Relaxed structures: amorphous Sn33Zn30Al23Hf14 oxide

A learned potential made each cell by melting and quenching, and DFT then relaxed it at 0 K.

A cell of the glass, with its volume free (Al10Hf5O63Sn13Zn12), relaxed in r2SCAN+rVV10:
103
Lattice="10.7287 0 0 0 10.7287 0 0 0 10.7287" pbc="T T T"
O 4.388 2.065 0.03
Hf 5.438 0.203 0.079
Al 6.693 5.245 0.222
Sn 8.279 8.454 0.151
O 9.171 10.421 0.306
O 1.537 9.422 0.577
O 10.406 3.989 0.911
O 6.864 9.568 0.948
Sn 2.176 0.514 1.168
Sn 3.923 3.634 1.16
Zn 10.176 5.823 1.172
O 9.704 7.675 1.275
O 6.648 1.245 1.429
O 7.432 4.117 1.438
O 3.243 5.491 1.456
Zn 4.463 7.127 1.464
Al 8.061 0.195 1.643
O 6.199 6.346 1.67
Sn 1.144 7.987 1.842
O 4.032 0.036 1.861
O 2.576 2.379 2.069
Sn 9.212 3.341 2.334
O 9.352 1.324 2.37
O 3.144 8.027 2.639
O 0.792 6.262 2.697
O 5.134 3.768 2.938
O 1.25 0.483 2.953
Zn 6.334 2.17 3.019
O 8.939 5.462 2.991
Hf 6.973 5.304 3.193
O 8.216 10.056 3.226
O 0.157 8.678 3.484
O 5.488 9.192 3.615
Sn 4.26 0.063 3.812
O 10.654 3.42 3.781
Sn 10.182 10.523 3.781
Hf 1.665 2.352 3.929
O 7.796 3.097 3.883
O 2.509 4.364 3.886
Zn 9.692 7.05 3.975
Al 4.195 4.594 4.229
Al 1.545 5.815 4.172
O 5.139 6.111 4.211
O 7.674 7.404 4.506
Sn 4.108 7.882 4.454
O 5.905 0.978 4.6
O 3.383 1.608 4.819
Hf 7.197 9.342 4.854
O 0.33 1.02 5.14
O 2.654 6.737 5.214
O 3.212 9.645 5.152
O 0.127 5.788 5.253
Al 10.574 4.1 5.429
O 7.191 4.893 5.365
O 9.288 9.552 5.397
Al 7.821 3.284 5.671
O 4.409 3.966 5.816
O 1.355 3.249 5.915
O 5.535 8.24 5.952
Sn 4.918 2.08 6.233
Sn 6.592 6.553 6.208
O 9.433 3.17 6.371
O 6.798 2.473 6.829
Al 3.21 10.15 6.889
Sn 0.366 1.644 7.034
Zn 2.022 7.24 6.977
O 7.438 9.809 6.955
O 4.812 0.215 7.051
Zn 2.67 4.151 7.092
O 8.176 6.931 7.347
Sn 9.387 9.086 7.338
O 0.38 8.085 7.408
O 2.194 0.734 7.501
O 5.361 6.094 7.707
O 3.141 8.678 7.84
O 4.084 2.856 8.007
Al 6.21 10.419 8.038
O 10.118 0.189 8.11
O 2.438 5.72 8.177
O 1.064 2.9 8.418
Zn 5.314 4.342 8.539
Zn 4.904 7.719 8.602
Al 8.299 5.884 8.778
Zn 7.564 2.522 8.865
O 7.263 4.444 9.142
O 9.942 5.436 9.058
Zn 0.126 7.132 9.09
O 6.486 0.972 9.22
O 9.307 8.454 9.211
Hf 2.74 1.935 9.277
O 5.7 9.321 9.284
O 9.253 2.215 9.62
Zn 10.509 3.699 9.712
Zn 2.699 8.984 9.75
Al 10.059 0.708 9.9
O 3.411 0.051 10.034
Sn 2.771 5.731 10.179
O 7.556 6.66 10.217
O 2.501 3.739 10.295
O 3.857 7.451 10.29
O 1.005 1.181 10.403
O 5.03 4.775 10.448
O 1.152 6.806 10.714

A cell of the glass, with its volume free (Al8Hf6O62Sn13Zn12), relaxed in r2SCAN+rVV10:
101
Lattice="10.6368 0 0 0 10.6368 0 0 0 10.6368" pbc="T T T"
O 9.741 7.759 0.016
Sn 0.294 9.392 0.042
O 2.178 2.93 0.209
O 6.908 7.8 0.27
O 6.449 0.337 0.514
Hf 8.712 3.954 0.521
O 10.503 5.048 0.602
Hf 5.366 9.178 0.828
O 3.771 10.386 0.784
Hf 6.195 5.836 0.883
O 1.211 0.287 0.97
Sn 2.952 6.818 1.103
Hf 3.771 3.397 1.331
O 6.775 3.8 1.259
Al 6.272 1.943 1.407
Zn 10.162 1.098 1.512
O 4.262 5.275 1.615
O 8.301 5.835 1.647
Sn 10.374 6.649 1.746
O 9.413 2.753 1.89
O 0.423 8.558 2.109
Zn 2.64 9.79 2.21
O 1.646 6.037 2.337
O 3.84 8.17 2.343
O 4.849 2.205 2.439
O 6.072 6.627 2.724
O 6.019 9.24 2.839
O 7.186 1.398 2.993
O 2.544 3.31 3.049
O 9.553 0.11 3.159
Sn 7.667 10.094 3.494
O 9.936 6.032 3.578
Sn 7.884 6.245 3.701
O 8.717 8.284 3.686
Zn 8.942 2.516 3.754
Al 5.056 7.767 3.752
O 1.739 10.451 3.77
Zn 2.443 5.084 3.936
Sn 0.058 9.253 3.998
Sn 2.181 1.724 4.166
Zn 5.593 2.211 4.21
O 8.146 4.315 4.371
O 0.178 2.212 4.647
O 4.064 1.019 4.662
O 3.868 6.256 4.679
O 1.119 7.679 4.856
O 4.259 8.76 5.017
Al 0.117 6.263 5.098
O 6.549 6.981 5.074
O 5.688 3.835 5.262
O 1.098 4.891 5.488
O 7.5 9.865 5.492
O 7.467 1.931 5.647
Al 4.01 10.296 5.745
Al 7.452 3.66 5.85
Zn 2.823 7.677 5.799
O 10.272 9.638 5.939
O 2.403 2.453 6.001
Sn 5.311 5.645 5.997
O 9.347 6.643 6.087
Zn 8.663 8.494 6.276
Sn 0.469 3.145 6.422
Al 6.948 0.536 6.507
O 2.452 10.169 6.654
O 9.238 3.731 6.944
O 5.348 10.503 6.916
O 7.056 4.88 7.141
Al 0.725 10.316 7.131
O 3.947 4.803 7.365
O 10.591 1.267 7.524
O 5.358 7.051 7.486
Sn 3.529 2.807 7.595
Sn 8.886 5.625 7.74
O 5.488 2.444 7.808
O 2.82 7.627 7.842
Zn 6.209 8.707 7.862
O 1.651 3.42 8.1
O 7.532 0.438 8.176
O 8.091 7.878 8.159
Zn 3.287 9.552 8.429
O 0.123 5.765 8.483
O 0.688 9.396 8.647
O 3.471 1.051 8.746
Zn 1.103 7.379 8.744
Zn 6.427 3.864 8.805
Sn 4.087 6.289 8.826
Sn 9.124 1.447 8.946
Hf 5.641 0.941 9.284
O 5.139 9.563 9.302
O 7.593 2.566 9.746
O 8.147 5.598 9.673
O 10.046 3.038 9.763
Hf 1.038 4.266 9.811
O 5.387 5.084 9.772
Al 8.218 7.423 9.873
O 2.575 5.594 10.014
O 9.458 0.16 10.45
Zn 2.643 1.058 10.507
O 4.954 2.352 10.601
O 4.53 7.355 10.598
O 1.817 8.055 10.567

A cell of the glass, with its volume free (Al10Hf5O63Sn13Zn12), relaxed in r2SCAN+rVV10:
103
Lattice="10.7717 0 0 0 10.7717 0 0 0 10.7717" pbc="T T T"
O 8.331 3.241 0.138
O 3.136 5.174 0.311
O 10.485 9.392 0.331
O 4.485 0.53 0.576
Al 10.104 3.128 0.612
O 5.863 3.862 0.584
O 7.3 6.009 0.604
Hf 1.157 5.519 0.867
O 6.368 9.165 0.987
O 9.881 5.257 1.05
Hf 8.541 9.471 1.177
O 1.681 0.533 1.509
Al 7.197 3.051 1.504
O 4.728 6.935 1.561
Sn 4.573 4.897 1.715
O 1.752 7.304 1.657
Al 4.741 1.515 1.965
Zn 0.5 8.701 2.072
O 3.887 3.053 2.182
O 6.475 1.688 2.304
O 9.938 2.758 2.363
Sn 8.505 6.03 2.373
O 9.323 7.857 2.437
Zn 10.75 1.094 2.63
O 7.661 4.167 2.8
O 1.417 4.78 2.762
Zn 6.079 8.527 2.796
O 10.018 10.175 2.763
Al 2.483 0.187 3.037
Sn 3.265 7.359 2.983
Zn 2.249 3.113 3.189
O 7.631 9.685 3.156
O 2.288 9.256 3.304
O 4.113 0.687 3.392
O 7.108 6.875 3.587
O 4.224 5.407 3.653
Zn 6.963 0.558 3.899
O 9.791 5.432 3.92
O 1.512 1.419 3.964
Al 9.16 9.161 3.997
Sn 9.1 3.515 4.112
O 4.741 8.102 4.14
O 8.462 1.68 4.596
O 2.131 6.847 4.574
Sn 0.898 5.326 4.77
O 10.562 8.511 4.882
Sn 5.727 6.478 4.959
Zn 1.742 8.66 5.043
O 2.375 3.869 5.118
O 5.921 4.41 5.194
Zn 4.411 0.964 5.346
O 10.705 3.378 5.353
O 5.897 10.527 5.421
Al 4.077 4.297 5.482
O 8.695 9.851 5.663
O 8.487 4.3 6.008
Hf 1.325 1.953 6.084
O 2.71 0.47 6.244
O 4.195 2.695 6.349
O 4.242 5.869 6.318
Al 6.923 3.728 6.439
Al 10.362 9.417 6.412
O 10.652 0.51 6.488
Sn 8.515 0.964 6.519
O 6.707 1.994 6.62
O 6.24 7.458 6.713
O 0.399 5.848 6.78
O 1.451 8.969 6.873
Sn 6.014 9.495 7.115
O 4.095 8.71 7.235
Hf 9.987 4.206 7.415
O 0.966 3.157 7.661
Al 4.58 7.008 7.661
O 9.085 2.378 7.889
O 10.042 8.453 7.895
Sn 2.86 10.166 7.951
O 7.662 10.508 7.956
Sn 5.15 2.336 8.133
O 6.333 4.089 8.062
O 4.732 0.295 8.281
Sn 1.1 7.45 8.254
O 2.96 6.537 8.469
O 8.845 5.128 8.875
Zn 8.533 9.054 8.868
O 3.727 3.548 8.997
O 2.01 0.931 9.061
O 5.995 8.898 9.119
O 5.32 6.111 9.295
Zn 1.906 2.862 9.355
Al 3.725 5.257 9.436
O 1.908 9.132 9.425
Zn 8.509 1.607 9.589
O 6.383 1.834 9.608
Sn 7.069 4.704 9.816
O 0.552 6.428 9.842
Zn 9.425 6.513 10.194
Hf 5.946 10.659 10.232
O 8.376 8.065 10.437
Sn 0.954 0.004 10.483
O 10.314 1.477 10.611
Zn 6.122 7.531 10.664
O 7.928 0.158 10.751
O 0.893 3.681 10.761

A cell of the glass, with its volume free (Al8Hf6O61Sn13Zn11), relaxed in r2SCAN+rVV10:
99
Lattice="10.6874 0 0 0 10.6874 0 0 0 10.6874" pbc="T T T"
Zn 5.515 4.179 0.083
O 8.91 8.725 0.152
O 0.396 4.747 0.412
Hf 9.065 4.875 0.423
O 6.043 0.054 0.503
O 4.402 2.673 0.465
O 1.34 9.49 0.618
Sn 2.255 5.401 0.673
Sn 5.464 6.983 0.828
O 4.099 8.543 0.974
O 4.248 5.463 1.069
Al 5.308 1.433 1.28
Hf 0.263 2.641 1.285
O 6.914 5.048 1.31
O 9.457 0.986 1.448
O 6.713 2.293 1.911
O 2.082 3.614 1.887
O 1.594 6.855 1.898
O 9.399 3.613 2.092
Zn 2.416 8.643 2.076
Zn 5.563 9.786 2.214
O 6.383 7.949 2.272
O 4.213 0.773 2.466
O 1.245 1.276 2.477
O 9.44 6.092 2.547
Zn 10.658 10.473 2.505
Zn 8.333 8.02 2.888
O 10.177 8.684 2.949
Zn 8.11 1.198 2.959
Sn 6.427 3.941 3.015
Al 0.204 7.062 2.963
Sn 2.988 2.234 3.088
O 4.508 3.573 3.647
Al 9.371 4.567 3.609
O 6.732 10.595 3.618
O 2.569 8.882 3.916
O 8.056 3.31 4.141
Zn 5.608 7.362 4.109
O 9.579 0.765 4.323
O 6.283 5.481 4.252
O 0.097 3.65 4.428
O 3.897 6.434 4.436
O 0.998 6.564 4.505
O 7.455 8.032 4.649
O 2.554 1.523 4.9
Al 2.522 7.392 4.856
Zn 1.955 10.318 5.007
O 9.306 5.492 5.187
Sn 9.499 2.496 5.541
Hf 4.649 4.875 5.547
Sn 6.652 9.825 5.461
O 5.068 8.637 5.63
Al 9.909 10.385 5.734
Zn 7.759 6.377 5.755
O 0.456 9.196 5.836
Sn 0.482 5.116 5.907
O 4.787 2.961 6.199
O 2.505 4.775 6.268
O 8.37 9.977 6.368
O 6.469 4.716 6.644
O 10.505 1.094 6.696
Sn 3.59 1.477 6.652
O 2.586 7.729 6.659
O 3.007 10.317 6.661
O 5.701 0.415 6.84
O 8.018 2.134 6.791
Al 3.941 8.874 6.935
O 10.341 3.67 7.146
Al 0.703 8.233 7.33
O 4.505 5.991 7.444
O 0.694 6.396 7.492
O 7.274 7.023 7.474
Hf 6.355 2.866 7.6
O 2.093 2.144 7.896
Zn 8.221 0.37 7.96
Hf 2.634 5.831 8.081
Al 6.154 5.837 8.155
O 9.821 8.508 8.249
O 4.626 1.916 8.466
Sn 0.087 2.192 8.473
O 4.433 8.974 8.611
O 1.419 9.248 8.67
O 7.129 9.599 8.807
O 6.249 4.297 9.07
Sn 8.072 7.872 9.108
Hf 5.554 0.05 9.165
O 9.754 0.56 9.243
O 7.022 1.579 9.192
O 2.768 4.351 9.537
Sn 3.049 2.266 9.712
O 8.784 6.142 9.745
O 6.154 6.964 9.713
O 2.584 6.952 9.834
O 3.572 0.277 10.048
Sn 2.922 9.034 9.986
Sn 10.491 9.489 9.95
O 9.424 3.08 10.133
O 1.138 1.991 10.249
Zn 8.33 1.425 10.61

A cell of the glass, with its volume free (Al10Hf5O63Sn13Zn12), relaxed in r2SCAN+rVV10:
103
Lattice="10.7357 0 0 0 10.7357 0 0 0 10.7357" pbc="T T T"
O 3.359 4.706 0.015
O 7.623 10.076 0.095
O 10.137 10.336 0.171
O 8.079 6.489 0.25
O 5.979 4.425 0.369
Sn 9.908 6.051 0.921
Zn 1.587 7.846 0.939
O 1.229 5.908 0.961
O 1.99 0.273 1.296
O 4.787 6.644 1.293
O 6.249 1.782 1.393
Zn 8.691 1.945 1.376
O 10.299 7.961 1.392
Zn 1.122 1.953 1.548
Zn 6.724 6.888 1.595
Sn 8.922 9.448 1.719
O 4.986 10.345 1.825
Zn 2.837 4.633 1.897
O 9.235 4.562 2.111
Hf 6.033 3.719 2.255
O 2.794 8.432 2.306
O 7.305 8.539 2.352
O 8.184 0.438 2.593
O 10.204 1.819 2.671
O 1.781 3.263 2.815
Al 3.931 7.143 2.756
Sn 3.186 10.296 2.831
O 4.26 3.584 2.991
O 6.939 5.373 2.961
Sn 6.28 0.633 3.2
Zn 10.65 3.69 3.203
O 2.8 5.932 3.349
O 9.993 9.779 3.492
O 6.808 2.597 3.803
O 10.69 5.649 3.908
Al 9.686 0.748 4.033
O 2.001 0.789 3.982
O 5.013 7.505 4.036
O 4.48 0.898 4.12
Hf 8.615 5.339 4.133
Zn 6.78 8.101 4.206
Sn 3.096 2.539 4.294
O 8.585 7.295 4.361
Al 1.551 5.633 4.521
Al 9.753 8.549 4.718
O 3.275 9.402 4.833
O 6.267 9.936 4.822
O 9.395 3.452 4.886
O 8.304 1.095 5.16
Al 7.697 2.847 5.346
O 1.713 3.954 5.39
O 0.602 8.456 5.398
O 0.084 0.85 5.569
O 7.359 4.664 5.633
Zn 4.004 7.428 5.693
Sn 1.608 10.263 5.74
Al 4.599 10.222 5.799
O 2.166 6.428 5.973
Zn 0.075 2.767 6.063
O 3.901 2.872 6.096
O 8.85 9.187 6.06
O 4.572 5.644 6.257
Sn 7.56 10.576 6.543
O 10.029 6.22 6.741
O 3.232 0.383 6.865
O 5.681 0.372 6.907
O 6.99 2.469 6.95
Hf 3.021 4.634 6.979
O 6.771 7.094 7.063
O 4.524 8.756 7.149
Zn 8.585 7.557 7.202
Sn 6.223 5.197 7.291
Sn 0.843 7.395 7.292
O 1.792 9.117 7.463
Hf 4.812 1.952 7.827
O 10.184 2.9 7.977
Zn 9.659 4.912 8.046
O 8.848 0.561 8.08
O 4.806 3.968 8.18
O 7.281 9.222 8.212
O 2.06 3.382 8.338
Al 5.805 8.121 8.344
O 1.989 6.037 8.404
O 7.782 4.49 8.473
Sn 8.129 2.387 8.638
O 9.979 8.202 8.571
Hf 3.272 9.868 8.676
Al 0.871 2.244 8.983
O 1.282 0.568 9.101
O 5.396 6.521 9.117
O 6.378 1.574 9.265
Sn 8.922 9.715 9.311
O 4.016 0.909 9.451
O 5.026 9.275 9.631
O 10.332 5.324 9.792
Sn 1.551 4.791 9.95
O 2.087 8.992 10.16
Zn 7.75 4.657 10.442
O 8.648 2.861 10.5
Al 4.834 5.649 10.53
O 0.898 2.936 10.621
Al 1.154 10.412 10.598
Sn 5.707 0.239 10.659

A cell of the glass, with its volume free (Al8Hf6O62Sn13Zn12), relaxed in r2SCAN+rVV10:
101
Lattice="10.599 0 0 0 10.599 0 0 0 10.599" pbc="T T T"
O 9.452 0.084 0.157
O 4.03 6.555 0.203
O 0.982 6.571 0.302
O 6.148 9.065 0.544
Hf 1.856 2.41 0.565
O 10.362 2.872 0.578
O 5.559 3.641 0.606
Hf 7.155 4.796 0.663
Zn 8.096 9.499 0.817
Zn 3.883 4.52 0.869
Al 9.995 7.05 0.9
O 2.093 9.059 0.945
Zn 0.341 9.985 1.121
O 4.724 0.325 1.537
Sn 6.221 1.885 1.537
O 7.925 3.015 1.476
O 8.926 5.748 1.611
Hf 2.837 7.317 1.641
O 1.216 0.939 1.908
O 3.337 2.775 1.917
O 10.065 8.405 2.035
O 7.242 0.224 2.243
Al 5.692 9.465 2.33
Zn 2.894 10.593 2.26
Sn 9.666 3.473 2.37
O 0.873 4.286 2.512
O 6.305 5.557 2.472
O 3.54 5.549 2.599
O 4.25 8.379 2.61
O 7.359 8.416 2.849
O 1.439 6.887 3.129
O 5.7 2.702 3.301
Sn 7.839 6.447 3.442
Al 3.913 2.471 3.59
O 10.301 2.254 3.794
O 1.821 9.496 3.787
Hf 1.876 5.087 3.948
Sn 0.227 8.267 3.938
O 2.884 1.169 4.045
O 8.365 4.271 3.958
Sn 4.929 5.539 4.092
Sn 7.742 10.021 4.114
O 5.541 10.134 4.135
O 9.823 10.002 4.36
Hf 0.975 0.789 4.478
O 3.441 3.889 4.539
O 9.403 6.955 4.505
Zn 3.594 8.778 4.475
O 6.361 6.786 4.803
O 7.907 1.254 4.977
Sn 6.898 3.014 5.012
O 3.367 6.612 4.979
Zn 9.857 3.394 5.358
O 5.104 1.954 5.634
O 0.63 4.806 5.555
O 5.644 4.442 5.659
O 0.796 7.866 6.003
O 7.204 9.41 5.978
O 1.665 10.522 6.235
Sn 5.447 0.035 6.279
O 10.55 1.692 6.272
Zn 10.182 6.33 6.274
O 4.328 8.697 6.285
Zn 6.247 7.763 6.47
Al 4.277 3.347 6.615
O 8.263 3.326 6.57
Sn 8.79 1.039 6.906
O 2.695 2.461 6.933
Sn 3.414 6.821 6.998
Al 0.669 9.311 6.99
O 3.317 4.845 7.14
Zn 1.533 3.942 7.216
O 9.532 9.674 7.387
O 6.87 0.953 7.483
O 8.703 6.494 7.487
O 4.296 0.402 7.926
O 5.236 6.664 7.888
O 5.43 3.204 8.039
Hf 2.256 0.894 8.071
Zn 8.991 4.457 8.173
O 0.27 4.797 8.416
Zn 5.976 4.969 8.388
Sn 8.545 8.233 8.42
O 2.127 6.88 8.511
O 6.677 8.748 8.487
O 1.321 9.664 8.55
O 8.739 1.899 8.745
Al 6.875 2.325 8.718
O 0.868 1.717 9.306
O 7.538 3.973 9.349
Al 1.454 5.527 9.533
O 4.019 8.941 9.485
Zn 2.125 8.452 9.693
Sn 5.469 7.651 9.81
Sn 4.783 0.097 9.961
O 3.114 1.177 10.045
Al 9.862 1.604 10.025
O 6.818 6.274 10.004
O 6.363 1.303 10.154
O 2.35 4.211 10.266
O 9.108 7.956 10.266
